Relaxed structures from a DFT study of Al(CH3)2Cl adsorbed on Al/Ni-terminated NiAl(110) precovered with 12.8 Al per nm²

They can include metastable forms and reference structures, such as a clean host or a free molecule. Learned potentials proposed many of the starting structures, and made any amorphous part.

A slab (Al45C2ClH6Ni32), relaxed in rev-vdW-DF2 with the first 32 atoms held:
86
Lattice="9.9787 0 0 -3.3262 9.408 0 0 0 25" pbc="T T F"
Ni 0 0 6
Al 2.495 0 6
Ni 4.989 0 6
Al 7.484 0 6
Al -0.832 2.352 6
Ni 1.663 2.352 6
Al 4.158 2.352 6
Ni 6.652 2.352 6
Ni -1.663 4.704 6
Al 0.832 4.704 6
Ni 3.326 4.704 6
Al 5.821 4.704 6
Al -2.495 7.056 6
Ni 0 7.056 6
Al 2.495 7.056 6
Ni 4.989 7.056 6
Al 0.832 1.176 8.037
Ni 3.326 1.176 8.037
Al 5.821 1.176 8.037
Ni 8.316 1.176 8.037
Ni 0 3.528 8.037
Al 2.495 3.528 8.037
Ni 4.989 3.528 8.037
Al 7.484 3.528 8.037
Al -0.832 5.88 8.037
Ni 1.663 5.88 8.037
Al 4.158 5.88 8.037
Ni 6.653 5.88 8.037
Ni -1.663 8.232 8.037
Al 0.832 8.232 8.037
Ni 3.326 8.232 8.037
Al 5.821 8.232 8.037
Al 7.488 0 10.03
Al -0.832 2.35 10.028
Al -2.487 7.058 10.05
Ni 9.977 0 10.059
Ni 1.668 2.35 10.068
Ni 6.656 2.346 10.07
Al 4.163 2.36 10.06
Al 0.838 4.709 10.073
Ni 3.333 4.699 10.09
Al 5.815 4.699 10.062
Ni 8.313 4.701 10.077
Al 2.488 7.042 10.078
Ni -0.004 7.057 10.088
Ni 4.988 7.056 10.078
Al -0.827 9.401 10.05
Ni 1.674 9.407 10.085
Ni 8.32 1.181 12.013
Al 0.832 1.15 12.102
Ni 3.327 1.169 12.066
Al 5.821 1.206 12.126
Ni -0.036 3.473 12.054
Al 2.47 3.506 12.131
Al 7.46 3.522 12.118
Ni 4.952 3.56 12.098
Al -0.834 5.848 12.136
Ni 1.652 5.856 12.126
Al 4.166 5.907 12.132
Ni 6.664 5.892 12.068
Ni -1.614 8.203 12.059
Al 0.861 8.237 12.13
Al 5.853 8.246 12.109
Ni 3.363 8.274 12.065
Al 7.503 0.001 14.051
Al 2.471 0.103 14.122
Al 4.168 2.204 14.145
Al -0.825 2.354 14.104
Al 0.715 4.522 14.147
Al 5.965 4.759 14.146
Al 7.359 7.077 14.134
Al 2.6 7.202 14.117
Al 3.321 4.706 14.603
Al 0.028 7.028 14.627
Al 6.639 2.366 15.1
Al 0.008 0.031 15.16
Al 4.443 9.157 16.667
H 0.716 0.596 17.217
Cl 6.849 1.759 17.417
C 6.459 9.388 17.361
H 4.182 6.761 17.53
H 2.638 7.63 17.67
H 6.782 8.401 17.721
C 3.727 7.728 17.797
H 9.297 0.511 18.2
H 3.931 7.921 18.863

A slab (Al45C2ClH6Ni32), relaxed in rev-vdW-DF2 with the first 32 atoms held:
86
Lattice="9.9787 0 0 -3.3262 9.408 0 0 0 25" pbc="T T F"
Ni 0 0 6
Al 2.495 0 6
Ni 4.989 0 6
Al 7.484 0 6
Al -0.832 2.352 6
Ni 1.663 2.352 6
Al 4.158 2.352 6
Ni 6.652 2.352 6
Ni -1.663 4.704 6
Al 0.832 4.704 6
Ni 3.326 4.704 6
Al 5.821 4.704 6
Al -2.495 7.056 6
Ni 0 7.056 6
Al 2.495 7.056 6
Ni 4.989 7.056 6
Al 0.832 1.176 8.037
Ni 3.326 1.176 8.037
Al 5.821 1.176 8.037
Ni 8.316 1.176 8.037
Ni 0 3.528 8.037
Al 2.495 3.528 8.037
Ni 4.989 3.528 8.037
Al 7.484 3.528 8.037
Al -0.832 5.88 8.037
Ni 1.663 5.88 8.037
Al 4.158 5.88 8.037
Ni 6.653 5.88 8.037
Ni -1.663 8.232 8.037
Al 0.832 8.232 8.037
Ni 3.326 8.232 8.037
Al 5.821 8.232 8.037
Al 0.841 4.709 10.043
Al 2.491 7.049 10.041
Al -2.498 7.064 10.034
Ni 0.003 7.054 10.04
Al -0.843 9.401 10.032
Ni 0 0 10.084
Ni 4.989 0.002 10.065
Al 7.489 0.014 10.074
Al 9.14 2.345 10.071
Ni 1.665 2.353 10.081
Al 4.167 2.367 10.077
Ni 6.65 2.355 10.082
Ni 3.327 4.71 10.091
Al 5.811 4.694 10.078
Ni 8.313 4.704 10.061
Ni 4.98 7.059 10.088
Ni 3.289 1.123 12.035
Ni -1.699 8.248 12.037
Al 0.817 1.194 12.142
Al 5.798 1.155 12.119
Ni 8.307 1.2 12.125
Al 2.503 3.502 12.133
Ni 0.018 3.573 12.057
Al 7.496 3.559 12.118
Al -0.812 5.906 12.08
Ni 1.695 5.86 12.064
Al 4.185 5.882 12.145
Ni 6.689 5.923 12.053
Al 0.811 8.204 12.087
Ni 3.291 8.207 12.062
Al 5.796 8.242 12.139
Ni 5.004 3.52 12.17
Al 4.008 2.138 14.14
Al 0.743 4.728 14.126
Al -2.412 7.008 14.116
Al 2.425 7.142 14.112
Al -0.743 9.323 14.111
Al 4.043 9.27 14.129
Al -0.731 2.519 14.151
Al 5.947 4.918 14.165
Al 6.616 2.389 14.568
Al 3.382 4.638 14.623
Al 9.926 0.042 14.683
Al 0.009 7.016 15.268
Al 2.61 7.837 16.811
H 5.067 0.881 16.989
H 4.825 6.56 17.213
H 6.802 0.803 17.398
C 5.839 0.275 17.489
H 3.452 5.473 17.531
Cl 0.399 7.077 17.509
C 3.81 6.51 17.638
H 5.583 0.225 18.562
H 3.885 6.722 18.719

A slab (Al45C2ClH6Ni32), relaxed in rev-vdW-DF2 with the first 32 atoms held:
86
Lattice="9.9787 0 0 -3.3262 9.408 0 0 0 25" pbc="T T F"
Ni 0 0 6
Al 2.495 0 6
Ni 4.989 0 6
Al 7.484 0 6
Al -0.832 2.352 6
Ni 1.663 2.352 6
Al 4.158 2.352 6
Ni 6.652 2.352 6
Ni -1.663 4.704 6
Al 0.832 4.704 6
Ni 3.326 4.704 6
Al 5.821 4.704 6
Al -2.495 7.056 6
Ni 0 7.056 6
Al 2.495 7.056 6
Ni 4.989 7.056 6
Al 0.832 1.176 8.037
Ni 3.326 1.176 8.037
Al 5.821 1.176 8.037
Ni 8.316 1.176 8.037
Ni 0 3.528 8.037
Al 2.495 3.528 8.037
Ni 4.989 3.528 8.037
Al 7.484 3.528 8.037
Al -0.832 5.88 8.037
Ni 1.663 5.88 8.037
Al 4.158 5.88 8.037
Ni 6.653 5.88 8.037
Ni -1.663 8.232 8.037
Al 0.832 8.232 8.037
Ni 3.326 8.232 8.037
Al 5.821 8.232 8.037
Al 9.144 2.339 10.032
Al 4.159 2.362 10.043
Ni 6.649 2.354 10.041
Al 5.815 4.698 10.041
Al 4.166 9.407 10.034
Ni 0 -0.001 10.084
Ni 1.664 2.354 10.081
Ni -1.661 4.705 10.065
Al 0.843 4.717 10.077
Ni 3.332 4.706 10.091
Al 2.488 7.043 10.078
Ni 4.995 7.047 10.088
Al -2.484 7.065 10.074
Ni 0.004 7.054 10.082
Al -0.836 9.399 10.071
Ni 1.664 9.405 10.062
Ni 8.343 1.147 12.036
Ni -0.038 3.475 12.035
Al 0.854 1.168 12.142
Ni 3.363 1.208 12.057
Al 5.839 1.202 12.081
Al 2.468 3.527 12.134
Al 7.465 3.499 12.088
Ni 4.961 3.551 12.064
Ni 6.64 5.838 12.063
Al -0.843 5.851 12.119
Al 4.151 5.905 12.146
Ni -1.637 8.232 12.125
Al 5.839 8.211 12.138
Al 0.856 8.253 12.119
Ni 3.355 8.279 12.053
Ni 1.65 5.89 12.168
Al 7.413 0.058 14.116
Al 4.208 2.277 14.125
Al 9.039 2.406 14.11
Al 0.68 4.492 14.14
Al 5.925 4.666 14.113
Al 7.393 6.9 14.13
Al 2.619 0.15 14.151
Al 2.653 7.245 14.164
Al 3.245 4.735 14.625
Al 0.046 7.033 14.571
Al -3.269 9.372 14.682
Al 6.612 2.343 15.262
Al 6.514 5.056 16.817
H -0.863 5.066 16.998
H 4.563 6.708 17.228
H -1.521 6.671 17.411
Cl 6.543 2.719 17.508
H 4.004 5.045 17.53
C -1.694 5.587 17.498
C 4.858 5.732 17.645
H -1.657 5.326 18.57
H 5.03 5.864 18.727

A slab (Al45C2ClH6Ni32), relaxed in rev-vdW-DF2 with the first 32 atoms held:
86
Lattice="9.9787 0 0 -3.3262 9.408 0 0 0 25" pbc="T T F"
Ni 0 0 6
Al 2.495 0 6
Ni 4.989 0 6
Al 7.484 0 6
Al -0.832 2.352 6
Ni 1.663 2.352 6
Al 4.158 2.352 6
Ni 6.652 2.352 6
Ni -1.663 4.704 6
Al 0.832 4.704 6
Ni 3.326 4.704 6
Al 5.821 4.704 6
Al -2.495 7.056 6
Ni 0 7.056 6
Al 2.495 7.056 6
Ni 4.989 7.056 6
Al 0.832 1.176 8.037
Ni 3.326 1.176 8.037
Al 5.821 1.176 8.037
Ni 8.316 1.176 8.037
Ni 0 3.528 8.037
Al 2.495 3.528 8.037
Ni 4.989 3.528 8.037
Al 7.484 3.528 8.037
Al -0.832 5.88 8.037
Ni 1.663 5.88 8.037
Al 4.158 5.88 8.037
Ni 6.653 5.88 8.037
Ni -1.663 8.232 8.037
Al 0.832 8.232 8.037
Ni 3.326 8.232 8.037
Al 5.821 8.232 8.037
Al 4.166 2.351 10.034
Al 0.833 4.715 10.043
Ni 3.323 4.706 10.04
Al 5.818 4.691 10.032
Al 2.489 7.051 10.041
Al 7.495 0.009 10.074
Ni 1.664 2.349 10.061
Al 9.143 2.343 10.071
Ni 6.653 2.352 10.084
Ni -1.662 4.706 10.081
Al -2.483 7.069 10.077
Ni 0.006 7.058 10.091
Ni 4.992 7.057 10.065
Ni -3.323 9.406 10.082
Al -0.838 9.395 10.078
Ni 1.669 9.4 10.088
Ni 5.016 3.5 12.037
Ni 6.615 5.828 12.036
Al 0.857 1.197 12.118
Ni 3.355 1.224 12.053
Al 5.839 1.155 12.139
Ni 8.342 1.176 12.125
Al 7.506 3.52 12.142
Ni 0.037 3.56 12.057
Al 2.513 3.555 12.08
Al -0.858 5.879 12.133
Ni 1.634 5.904 12.065
Al 4.138 5.851 12.087
Ni 3.314 8.19 12.062
Al 5.809 8.203 12.119
Al 0.825 8.258 12.145
Ni -1.676 8.242 12.169
Al 4.085 2.413 14.116
Al 0.885 4.628 14.126
Al 5.712 4.759 14.11
Al 7.333 6.844 14.141
Al 2.599 7.019 14.112
Al 4.066 9.253 14.13
Al 2.655 0.189 14.165
Al -0.707 2.502 14.151
Al -0.08 7.086 14.623
Al -3.279 9.386 14.569
Al 6.709 2.316 14.683
Al 3.287 4.699 15.267
Al 3.188 7.423 16.813
H 5.789 7.43 16.995
H 1.242 9.081 17.214
H 5.132 9.039 17.395
Cl 3.217 5.085 17.509
H 0.678 7.423 17.531
C 4.959 7.956 17.492
C 1.535 8.107 17.639
H 4.996 7.703 18.566
H 1.708 8.249 18.72

A slab (Al45C2ClH6Ni32), relaxed in rev-vdW-DF2 with the first 32 atoms held:
86
Lattice="9.9787 0 0 -3.3262 9.408 0 0 0 25" pbc="T T F"
Ni 0 0 6
Al 2.495 0 6
Ni 4.989 0 6
Al 7.484 0 6
Al -0.832 2.352 6
Ni 1.663 2.352 6
Al 4.158 2.352 6
Ni 6.652 2.352 6
Ni -1.663 4.704 6
Al 0.832 4.704 6
Ni 3.326 4.704 6
Al 5.821 4.704 6
Al -2.495 7.056 6
Ni 0 7.056 6
Al 2.495 7.056 6
Ni 4.989 7.056 6
Al 0.832 1.176 8.037
Ni 3.326 1.176 8.037
Al 5.821 1.176 8.037
Ni 8.316 1.176 8.037
Ni 0 3.528 8.037
Al 2.495 3.528 8.037
Ni 4.989 3.528 8.037
Al 7.484 3.528 8.037
Al -0.832 5.88 8.037
Ni 1.663 5.88 8.037
Al 4.158 5.88 8.037
Ni 6.653 5.88 8.037
Ni -1.663 8.232 8.037
Al 0.832 8.232 8.037
Ni 3.326 8.232 8.037
Al 5.821 8.232 8.037
Al 4.168 2.357 10.043
Al 0.828 4.711 10.034
Ni 3.33 4.702 10.04
Al 5.818 4.697 10.042
Al 2.484 7.049 10.032
Ni 4.991 0.001 10.081
Al 7.493 0.015 10.077
Ni 9.976 0.003 10.082
Al 9.138 2.342 10.078
Ni 1.66 2.351 10.062
Ni 6.653 2.358 10.091
Ni 8.306 4.707 10.088
Al -2.489 7.069 10.074
Ni 0 7.056 10.084
Ni 4.99 7.058 10.065
Al -0.838 9.401 10.071
Ni 1.628 5.896 12.037
Ni 3.29 8.178 12.036
Al 0.844 1.207 12.119
Ni 3.344 1.221 12.057
Al 5.829 1.15 12.133
Ni 5.022 3.508 12.065
Al 7.511 3.53 12.145
Ni 0.036 3.571 12.053
Al 2.515 3.554 12.08
Al -0.857 5.89 12.139
Al 4.138 5.852 12.088
Ni 6.617 5.855 12.063
Al 0.818 8.25 12.142
Al 5.798 8.211 12.119
Ni -1.671 8.256 12.125
Ni 8.33 1.167 12.169
Al 4.068 2.376 14.126
Al 0.915 4.655 14.116
Al 5.752 4.791 14.113
Al 7.369 6.919 14.13
Al 2.584 6.971 14.111
Al 4.009 9.194 14.14
Al 2.595 0.167 14.151
Al -0.706 2.566 14.165
Al 9.942 0.037 14.57
Al 6.708 2.286 14.623
Al -0.052 7.097 14.683
Al 3.336 4.665 15.269
Al 5.937 5.479 16.816
H 5.071 7.931 16.997
H 8.146 4.187 17.213
H 6.805 7.852 17.406
H 6.765 3.112 17.538
Cl 3.724 4.723 17.511
C 5.842 7.325 17.496
C 7.131 4.146 17.641
H 5.587 7.274 18.569
H 7.211 4.359 18.721

A slab (Al44Ni32), relaxed in rev-vdW-DF2 with the first 32 atoms held:
76
Lattice="9.9787 0 0 -3.3262 9.408 0 0 0 25" pbc="T T F"
Ni 0 0 6
Al 2.495 0 6
Ni 4.989 0 6
Al 7.484 0 6
Al -0.832 2.352 6
Ni 1.663 2.352 6
Al 4.158 2.352 6
Ni 6.652 2.352 6
Ni -1.663 4.704 6
Al 0.832 4.704 6
Ni 3.326 4.704 6
Al 5.821 4.704 6
Al -2.495 7.056 6
Ni 0 7.056 6
Al 2.495 7.056 6
Ni 4.989 7.056 6
Al 0.832 1.176 8.037
Ni 3.326 1.176 8.037
Al 5.821 1.176 8.037
Ni 8.316 1.176 8.037
Ni 0 3.528 8.037
Al 2.495 3.528 8.037
Ni 4.989 3.528 8.037
Al 7.484 3.528 8.037
Al -0.832 5.88 8.037
Ni 1.663 5.88 8.037
Al 4.158 5.88 8.037
Ni 6.653 5.88 8.037
Ni -1.663 8.232 8.037
Al 0.832 8.232 8.037
Ni 3.326 8.232 8.037
Al 5.821 8.232 8.037
Ni 0 0 10.071
Ni 4.99 0.002 10.069
Al 7.493 0.013 10.056
Al 9.138 2.339 10.056
Ni 1.663 2.352 10.069
Al 4.167 2.365 10.057
Ni 6.652 2.352 10.074
Al 0.84 4.717 10.056
Ni 3.326 4.704 10.072
Al 5.812 4.691 10.057
Ni 8.314 4.703 10.069
Al 2.486 7.044 10.056
Al -2.486 7.068 10.056
Ni 0 7.056 10.071
Ni 4.989 7.056 10.069
Al -0.84 9.396 10.056
Ni 3.325 1.174 12.035
Ni 0.001 3.53 12.035
Ni 6.654 5.883 12.036
Ni 3.325 8.231 12.036
Al 0.833 1.179 12.121
Al 5.818 1.172 12.122
Ni 8.314 1.178 12.108
Al 2.493 3.525 12.121
Ni 4.991 3.526 12.111
Al 7.487 3.533 12.122
Al -0.833 5.878 12.121
Ni 1.664 5.879 12.111
Al 4.16 5.883 12.121
Ni -1.665 8.232 12.11
Al 0.833 8.234 12.12
Al 5.818 8.23 12.121
Al 2.571 0.105 14.129
Al 4.08 2.242 14.13
Al -0.754 2.46 14.129
Al 0.756 4.596 14.13
Al 5.899 4.814 14.129
Al 7.41 6.949 14.13
Al 2.571 7.163 14.13
Al 4.081 9.299 14.13
Al -0.001 0.001 14.685
Al 6.652 2.352 14.681
Al 3.329 4.702 14.684
Al 0.002 7.055 14.686
